Relaxed crystal structures

V2O5 (C2/m), relaxed in HSE06:
{"group": "C2/m", "cell": {"a": 15.63, "b": 3.55, "c": 10.148, "beta": 109.86}, "sites": [["V", "4i", 0.3378, 0, 0.1119], ["V", "4i", 0.1149, 0, 0.11], ["V", "4i", 0.2895, 0, 0.4124], ["O", "2a", 0, 0, 0], ["O", "4i", 0.183, 0, 0.9436], ["O", "4i", 0.365, 0, 0.9291], ["O", "4i", 0.4348, 0, 0.2197], ["O", "4i", 0.2657, 0, 0.2235], ["O", "4i", 0.1097, 0, 0.2605], ["O", "4i", 0.2442, 0, 0.5739], ["O", "4i", 0.3937, 0, 0.475]]}

V2O5 (C2/m), relaxed in r2SCAN:
{"group": "C2/m", "cell": {"a": 11.46, "b": 3.545, "c": 4.395, "beta": 90.11}, "sites": [["V", "4i", 0.1483, 0, 0.1107], ["O", "2a", 0, 0, 0], ["O", "4i", 0.1456, 0, 0.4688], ["O", "4i", 0.3186, 0, -0.0035]]}

V3O7 (Pmma), relaxed in r2SCAN:
{"group": "Pmma", "cell": {"a": 15.436, "b": 3.598, "c": 4.434}, "sites": [["V", "4i", 0.1098, 0, 0.1017], ["V", "2f", 0.25, 0.5, 0.8452], ["O", "2a", 0, 0, 0], ["O", "4i", 0.1073, 0, 0.4568], ["O", "4j", 0.1324, 0.5, -0.016], ["O", "2f", 0.25, 0.5, 0.4904], ["O", "2e", 0.25, 0, -0.0233]]}

VO2 (P4/nmm), relaxed in r2SCAN:
{"group": "P4/nmm", "origin": 2, "cell": {"a": 3.895, "c": 4.109}, "sites": [["V", "2c", 0.25, 0.25, 0.1292], ["O", "2c", 0.25, 0.25, 0.5148], ["O", "2a", 0.75, 0.25, 0]]}

V3O7 (Pmmn), relaxed in r2SCAN:
{"group": "Pmmn", "origin": 2, "cell": {"a": 10.541, "b": 5.36, "c": 4.4}, "sites": [["V", "2b", 0.25, 0.75, 0.1175], ["V", "4f", 0.0219, 0.25, 0.1153], ["O", "2b", 0.25, 0.75, 0.476], ["O", "4f", 0.0308, 0.25, 0.4714], ["O", "8g", 0.1164, 0.9818, -0.0029]]}

V5O12 (Pmmn), relaxed in r2SCAN:
{"group": "Pmmn", "origin": 2, "cell": {"a": 27.101, "b": 3.568, "c": 4.379}, "sites": [["V", "4f", 0.0411, 0.25, 0.1132], ["V", "4f", 0.167, 0.25, 0.9063], ["V", "2b", 0.25, 0.75, 0.156], ["O", "4f", 0.0437, 0.25, 0.472], ["O", "4f", 0.9699, 0.25, 1.0014], ["O", "4f", 0.1059, 0.25, 0.0012], ["O", "4f", 0.1673, 0.25, 0.5458], ["O", "4f", 0.8177, 0.25, 0.9788], ["O", "2b", 0.25, 0.75, 0.5151], ["O", "2a", 0.25, 0.25, 0.0266]]}
